Relaxed crystal structures

Mo5GeB2 (I4/mcm), relaxed in r2SCAN:
{"group": "I4/mcm", "cell": {"a": 6.07, "c": 11.158}, "sites": [["Mo", "4c", 0, 0, 0], ["Mo", "16l", 0.161, 0.661, 0.1369], ["Ge", "4a", 0, 0, 0.25], ["B", "8h", 0.3761, 0.8761, 0]]}

Mo12NiSi3 (Pmmm), relaxed in r2SCAN:
{"group": "Pmmm", "cell": {"a": 4.877, "b": 4.878, "c": 9.762}, "sites": [["Mo", "2m", 0, 0.2471, 0], ["Mo", "2n", 0, 0.2513, 0.5], ["Mo", "2s", 0.5, 0, 0.1256], ["Mo", "2s", 0.5, 0, 0.3752], ["Mo", "4x", 0.2492, 0.5, 0.249], ["Ni", "1f", 0.5, 0.5, 0], ["Si", "1h", 0.5, 0.5, 0.5], ["Si", "2q", 0, 0, 0.2496]]}

Mo12GeSi3 (Pmmm), relaxed in r2SCAN:
{"group": "Pmmm", "cell": {"a": 4.896, "b": 4.898, "c": 9.793}, "sites": [["Mo", "2m", 0, 0.2481, 0], ["Mo", "2n", 0, 0.2497, 0.5], ["Mo", "2s", 0.5, 0, 0.1265], ["Mo", "2s", 0.5, 0, 0.3752], ["Mo", "4x", 0.2492, 0.5, 0.2522], ["Ge", "1f", 0.5, 0.5, 0], ["Si", "1h", 0.5, 0.5, 0.5], ["Si", "2q", 0, 0, 0.2503]]}

Nb2MoB2 (P4/mbm), relaxed in r2SCAN:
{"group": "P4/mbm", "cell": {"a": 6.105, "c": 3.279}, "sites": [["Nb", "4g", 0.179, 0.679, 0], ["Mo", "2b", 0, 0, 0.5], ["B", "4h", 0.3918, 0.8918, 0.5]]}

Cs2Mo3As3 (P-6m2), relaxed in r2SCAN:
{"group": "P-6m2", "cell": {"a": 10.861, "c": 4.454}, "sites": [["Cs", "1a", 0, 0, 0], ["Cs", "3k", 0.2045, 0.7955, 0.5], ["Mo", "3j", 0.7543, 0.2457, 0], ["Mo", "3k", 0.584, 0.416, 0.5], ["As", "3j", 0.5062, 0.4938, 0], ["As", "3k", 0.8292, 0.1708, 0.5]]}

K2Mo3Se18 (P21), relaxed in r2SCAN:
{"group": "P2_1", "cell": {"a": 10.489, "b": 12.837, "c": 10.758, "beta": 116.6}, "sites": [["K", "2a", 0.0881, 0, 0.0087], ["K", "2a", 0.2307, 0.5286, 0.6606], ["Mo", "2a", 0.2597, 0.9477, 0.6632], ["Mo", "2a", 0.4141, 0.9556, 0.5137], ["Mo", "2a", 0.4456, 0.4363, 0.2], ["Se", "2a", 0.0343, 0.0356, 0.6744], ["Se", "2a", 0.0479, 0.7641, 0.8346], ["Se", "2a", 0.0634, 0.8022, 0.6269], ["Se", "2a", 0.0644, 0.2202, 0.704], ["Se", "2a", 0.0852, 0.2574, 0.9287], ["Se", "2a", 0.1334, 0.9387, 0.3906], ["Se", "2a", 0.2194, 0.4988, 0.97], ["Se", "2a", 0.2402, 0.0989, 0.4976], ["Se", "2a", 0.2614, 0.6831, 0.986], ["Se", "2a", 0.3104, 0.4253, 0.3574], ["Se", "2a", 0.3264, 0.2547, 0.1012], ["Se", "2a", 0.3873, 0.2782, 0.6841], ["Se", "2a", 0.3964, 0.9067, 0.9294], ["Se", "2a", 0.3967, 0.8493, 0.2987], ["Se", "2a", 0.3996, 0.7966, 0.6384], ["Se", "2a", 0.4004, 0.5851, 0.3335], ["Se", "2a", 0.4096, 0.0757, 0.8528], ["Se", "2a", 0.4148, 0.0297, 0.2823]]}
